Relaxed structures: MnGa3

One point defect at a time was put into MnGa3: Ga vacancy (2-fold site); Ga vacancy (8-fold site). The perfect cell has 32 atoms. Its lattice was held, and the atoms relaxed.

A neutral Ga vacancy (2-fold site) in MnGa3 (P42/mnm), 32-atom cell, spin-polarized, relaxed in PBEsol (doubtful: the result may have an error that comes from the set-up or the analysis):
{"group": "C2/m", "cell": {"a": 12.302, "b": 13.456, "c": 8.699, "beta": 135.0}, "sites": [["Ga", "2a", 0, 0, 0], ["Ga", "2b", 0, 0.5, 0], ["Ga", "2c", 0, 0, 0.5], ["Ga", "4g", 0, 0.2469, 0], ["Ga", "4h", 0, 0.2493, 0.5], ["Ga", "8j", 0.0811, 0.3802, 0.3414], ["Ga", "8j", 0.0843, 0.1271, 0.3349], ["Ga", "8j", 0.2301, 0.3847, 0.8045], ["Ga", "8j", 0.2489, 0.3719, 0.1678], ["Mn", "4i", 0.1192, 0, 0.8679], ["Mn", "4i", 0.1296, 0.5, 0.8946], ["Mn", "8j", 0.2485, 0.2531, 0.6374]]}

A neutral Ga vacancy (2-fold site) in MnGa3 (P42/mnm), 32-atom cell, spin-polarized, relaxed in r2SCAN (doubtful):
{"group": "C2/m", "cell": {"a": 12.349, "b": 13.571, "c": 8.732, "beta": 135.0}, "sites": [["Ga", "2a", 0, 0, 0], ["Ga", "2b", 0, 0.5, 0], ["Ga", "2c", 0, 0, 0.5], ["Ga", "4g", 0, 0.2459, 0], ["Ga", "4h", 0, 0.2488, 0.5], ["Ga", "8j", 0.0836, 0.3777, 0.341], ["Ga", "8j", 0.0853, 0.1273, 0.3354], ["Ga", "8j", 0.2262, 0.3879, 0.797], ["Ga", "8j", 0.2472, 0.373, 0.1648], ["Mn", "4i", 0.1161, 0, 0.8643], ["Mn", "4i", 0.1221, 0.5, 0.8835], ["Mn", "8j", 0.2491, 0.2533, 0.6399]]}

A neutral Ga vacancy (8-fold site) in MnGa3 (P42/mnm), 32-atom cell, spin-polarized, relaxed in PBEsol:
31
Lattice="-6.1512 6.1512 0 -6.1512 -6.1512 0 6.1512 0 6.7281" pbc="T T T"
Ga -3.066 0.011 0
Ga -6.14 3.086 0
Ga -6.042 -3.12 0.078
Mn -7.021 -0.87 0.069
Ga -9.271 0.109 0.078
Mn -5.272 0.879 0.056
Ga -2.181 -2.181 1.54
Ga -5.102 -1.045 1.679
Ga -7.197 1.049 1.679
Ga -0.982 1.013 1.672
Ga -5.138 5.17 1.672
Ga -8.219 -2.068 1.758
Ga -4.077 2.075 1.769
Ga -3.174 -6.031 3.246
Ga -6.031 -3.174 3.246
Mn -2.273 -3.812 3.388
Ga -0.03 -3.01 3.367
Mn -3.812 -2.273 3.388
Ga -3.01 -0.03 3.367
Mn -2.165 2.182 3.383
Mn -3.969 3.986 3.383
Ga -1.048 -5.093 4.979
Ga -5.093 -1.048 4.979
Ga 2.022 2.022 5.016
Ga -4.093 2.058 5.038
Ga -2.047 4.105 4.951
Ga -2.06 -2.06 5.128
Ga 1.009 -1.013 5.138
Ga -1.013 1.009 5.138
Mn -5.468 0.684 6.618
Mn -0.823 5.329 6.674
